Relaxed structures: F-43m ScPtSb(110) on I-42d CuGaSe2(110)

3 cells of ScPtSb(110) on 2 of CuGaSe2(110), with [1-1-2] along [1-10]; the film is strained by +1.9% and +0.6% in the plane and −0.9% along its normal. The learned potential PET-MAD placed the film on the substrate, for up to three pairs of terminations. DFT then relaxed up to 6 Å on each side of the interface, with the rest of the substrate held and the rest of the film rigid, and the same atoms of each slab alone.

The interface (24 Cu, 24 Ga, 30 Pt, 30 Sb, 30 Sc and 48 Se atoms), relaxed in r2SCAN+rVV10:
186
Lattice="4.6083 6.4309 0 -8.9742 6.4309 0 0 0 57.6" pbc="T T F"
Se -3.401 2.473 6.531
Se -5.584 8.904 6.531
Se -7.938 5.701 6.873
Se -1.146 5.7 6.873
Cu -1.494 3.41 7.477
Ga -5.898 6.819 7.451
Ga 0.893 6.819 7.451
Cu -3.676 9.841 7.477
Cu -6.474 9.459 8.673
Cu 0.317 9.459 8.673
Se 0.098 2.423 8.886
Se -4.485 5.522 8.881
Se 2.306 5.522 8.881
Ga -2.25 6.434 8.87
Ga 4.541 6.435 8.87
Se -2.085 8.853 8.886
Ga -1.067 3.226 10.841
Cu -5.586 6.423 10.826
Cu 1.205 6.423 10.826
Se -5.537 8.832 10.817
Se 1.254 8.832 10.817
Ga -3.25 9.657 10.841
Se -7.863 5.647 10.861
Se -1.071 5.647 10.861
Cu 0 0 12.82
Se 0.021 2.399 12.835
Ga -4.487 3.215 12.82
Ga 2.304 3.215 12.82
Se -4.448 5.639 12.804
Se 2.343 5.639 12.804
Cu -2.183 6.431 12.82
Se -2.161 8.83 12.835
Se -3.356 2.424 14.813
Cu -1.091 3.215 14.797
Se -1.07 5.615 14.782
Ga -5.579 6.431 14.797
Ga 1.213 6.431 14.797
Se -5.539 8.855 14.813
Cu -3.274 9.646 14.797
Se -3.253 12.045 14.782
Ga 0 0 16.775
Se 0.039 2.424 16.76
Cu -4.487 3.215 16.775
Cu 2.304 3.215 16.775
Se -4.466 5.615 16.791
Se 2.326 5.615 16.791
Ga -2.183 6.431 16.775
Se -2.144 8.855 16.76
Se -5.557 8.83 18.738
Se 1.234 8.83 18.738
Ga -1.091 3.215 18.753
Se -7.843 5.639 18.769
Se -1.052 5.639 18.769
Cu -5.579 6.431 18.753
Cu 1.213 6.431 18.753
Ga -3.274 9.646 18.753
Cu 0 0 20.731
Se 0.021 2.399 20.747
Ga -4.487 3.215 20.731
Ga 2.304 3.215 20.731
Se -4.448 5.639 20.716
Se 2.343 5.639 20.716
Cu -2.183 6.431 20.731
Se -2.161 8.83 20.747
Se -3.356 2.424 22.724
Cu -1.091 3.215 22.709
Se -1.07 5.615 22.694
Ga -5.579 6.431 22.709
Ga 1.213 6.431 22.709
Se -5.539 8.855 22.724
Cu -3.274 9.646 22.709
Se -3.253 12.045 22.694
Cu 2.116 3.275 24.506
Se -2.09 8.828 24.572
Ga -0.004 0.042 24.693
Cu -4.453 3.192 24.722
Se -4.405 5.585 24.652
Se 2.329 5.634 24.725
Ga -2.102 6.408 24.749
Se -0.08 2.455 24.759
Ga -3.355 9.675 26.423
Cu -5.598 6.631 26.459
Se -5.667 9.017 26.522
Se -7.809 5.68 26.654
Se 1.153 8.713 26.682
Ga -1.23 3.219 26.809
Se -0.884 5.625 26.766
Cu 1.44 6.307 26.906
Se -4.207 5.665 28.195
Se -2.391 8.969 28.431
Cu -2.056 6.596 28.673
Ga -5.519 7.904 28.725
Ga -0.016 9.662 28.651
Se 2.578 5.425 28.84
Se -0.47 2.093 28.89
Cu -4.059 12.438 28.965
Sc -3.974 5.967 30.839
Sc 2.186 8.089 30.786
Sc -5.248 10.449 30.775
Sb -6.997 5.152 30.896
Sb -0.885 7.008 30.91
Pt -6.085 7.793 31.043
Sb 0.753 2.954 31.1
Pt 1.354 5.523 31.146
Pt 0.055 9.666 31.073
Pt -0.943 2.296 33.103
Sc -1.615 9.268 33.116
Sb -3.152 3.929 33.168
Sc -0.2 5.012 33.216
Sb 2.911 6.078 33.188
Pt -2.43 6.609 33.156
Sc -7.662 7.125 33.175
Sb -4.607 8.25 33.171
Pt -3.836 10.902 33.156
Sc -2.46 1.775 35.363
Sb 0.582 2.865 35.366
Pt -4.703 3.388 35.384
Sb -6.93 5.007 35.376
Pt 1.368 5.546 35.4
Sc -3.928 6.063 35.37
Sb -0.879 7.167 35.372
Pt -6.148 7.682 35.394
Sc -5.366 10.351 35.37
Pt -0.939 2.321 37.592
Sb -3.173 3.941 37.589
Sc -0.158 4.997 37.591
Sb 2.891 6.084 37.589
Pt -2.394 6.609 37.592
Sc -7.677 7.14 37.591
Sb -4.628 8.228 37.589
Sc -1.613 9.284 37.591
Pt -3.85 10.896 37.592
Sc -2.462 1.781 39.813
Sb 0.587 2.869 39.811
Pt -4.699 3.393 39.813
Sb -6.932 5.013 39.811
Pt 1.365 5.537 39.813
Sc -3.917 6.068 39.813
Sb -0.869 7.156 39.811
Pt -6.154 7.681 39.813
Sc -5.372 10.356 39.813
Pt -0.939 2.321 42.035
Sb -3.173 3.941 42.032
Sc -0.158 4.997 42.034
Sb 2.891 6.084 42.032
Pt -2.394 6.609 42.035
Sc -7.677 7.14 42.034
Sb -4.628 8.228 42.032
Sc -1.613 9.284 42.034
Pt -3.85 10.896 42.035
Sc -2.462 1.781 44.255
Sb 0.587 2.869 44.254
Pt -4.699 3.393 44.256
Sb -6.932 5.013 44.254
Pt 1.365 5.537 44.256
Sc -3.917 6.068 44.255
Sb -0.869 7.156 44.254
Pt -6.154 7.681 44.256
Sc -5.372 10.356 44.255
Pt -0.939 2.321 46.478
Sb -3.173 3.941 46.475
Sc -0.158 4.997 46.477
Sb 2.891 6.084 46.475
Pt -2.394 6.609 46.478
Sc -7.677 7.14 46.477
Sb -4.628 8.228 46.475
Sc -1.613 9.284 46.477
Pt -3.85 10.896 46.478
Sb 0.601 2.877 48.683
Pt -4.717 3.388 48.693
Sb -6.918 5.021 48.683
Pt 1.347 5.532 48.693
Sc -3.938 6.06 48.714
Sb -0.855 7.165 48.683
Pt -6.172 7.676 48.693
Sc 2.125 8.204 48.714
Sc -5.394 10.347 48.714
Pt -1.013 2.304 50.726
Pt -2.468 6.591 50.726
Pt -3.924 10.879 50.726
Sc -0.245 4.975 50.806
Sc -7.763 7.119 50.806
Sc -1.7 9.262 50.806
Sb -3.259 3.925 51.089
Sb 2.805 6.069 51.089
Sb -4.714 8.212 51.089

The strained slab of F-43m ScPtSb(110) alone (30 Pt, 30 Sb and 30 Sc atoms), relaxed in r2SCAN+rVV10:
90
Lattice="4.6083 6.4309 0 -8.9742 6.4309 0 0 0 33.6" pbc="T T F"
Sb 0.507 2.847 6.658
Sb -0.949 7.134 6.658
Sb -2.404 11.421 6.658
Sc -3.981 6.049 6.923
Sc 2.083 8.193 6.923
Sc -5.436 10.337 6.923
Pt -4.714 3.396 7.029
Pt 1.349 5.54 7.029
Pt -6.17 7.684 7.029
Sc -0.149 4.988 9.011
Sc -7.668 7.132 9.011
Sc -1.605 9.275 9.011
Pt -0.96 2.309 9.06
Sb -3.124 3.954 9.05
Sb 2.94 6.098 9.05
Pt -2.416 6.596 9.06
Sb -4.579 8.242 9.05
Pt -3.871 10.883 9.06
Sb 0.611 2.872 11.242
Sb -6.908 5.016 11.242
Sb -0.844 7.159 11.242
Sc -2.446 1.779 11.259
Pt -4.668 3.4 11.254
Pt 1.395 5.544 11.254
Sc -3.901 6.066 11.259
Pt -6.123 7.687 11.254
Sc -5.356 10.353 11.259
Pt -0.907 2.327 13.464
Sb -3.141 3.946 13.462
Sc -0.126 5.002 13.464
Sb 2.923 6.09 13.462
Pt -2.362 6.614 13.464
Sc -7.645 7.146 13.464
Sb -4.596 8.233 13.462
Sc -1.581 9.289 13.464
Pt -3.818 10.901 13.464
Sc -2.43 1.786 15.685
Sb 0.619 2.874 15.684
Pt -4.667 3.399 15.686
Sb -6.9 5.018 15.684
Pt 1.397 5.542 15.686
Sc -3.885 6.074 15.685
Sb -0.837 7.162 15.684
Pt -6.122 7.686 15.686
Sc -5.34 10.361 15.685
Pt -0.907 2.327 17.907
Sb -3.141 3.946 17.905
Sc -0.126 5.002 17.907
Sb 2.923 6.09 17.905
Pt -2.362 6.614 17.907
Sc -7.645 7.146 17.907
Sb -4.596 8.233 17.905
Sc -1.581 9.289 17.907
Pt -3.818 10.901 17.907
Sc -2.43 1.786 20.128
Sb 0.619 2.874 20.127
Pt -4.667 3.399 20.129
Sb -6.9 5.018 20.127
Pt 1.397 5.542 20.129
Sc -3.885 6.074 20.128
Sb -0.837 7.162 20.127
Pt -6.122 7.686 20.129
Sc -5.34 10.361 20.128
Sb -3.141 3.946 22.348
Sc -0.126 5.002 22.35
Sb 2.923 6.09 22.348
Sc -7.645 7.146 22.35
Sb -4.596 8.233 22.348
Sc -1.581 9.289 22.35
Pt -0.907 2.327 22.35
Pt -2.362 6.614 22.35
Pt -3.818 10.901 22.35
Sc -2.451 1.778 24.587
Sb 0.632 2.883 24.556
Pt -4.685 3.394 24.566
Sb -6.886 5.026 24.556
Pt 1.379 5.537 24.566
Sc -3.906 6.066 24.587
Sb -0.823 7.17 24.556
Pt -6.14 7.681 24.566
Sc -5.362 10.353 24.587
Pt -0.981 2.31 26.599
Pt -2.436 6.597 26.599
Pt -3.892 10.884 26.599
Sc -0.212 4.98 26.679
Sc -7.731 7.124 26.679
Sc -1.668 9.268 26.679
Sb -3.227 3.931 26.962
Sb 2.837 6.074 26.962
Sb -4.682 8.218 26.962
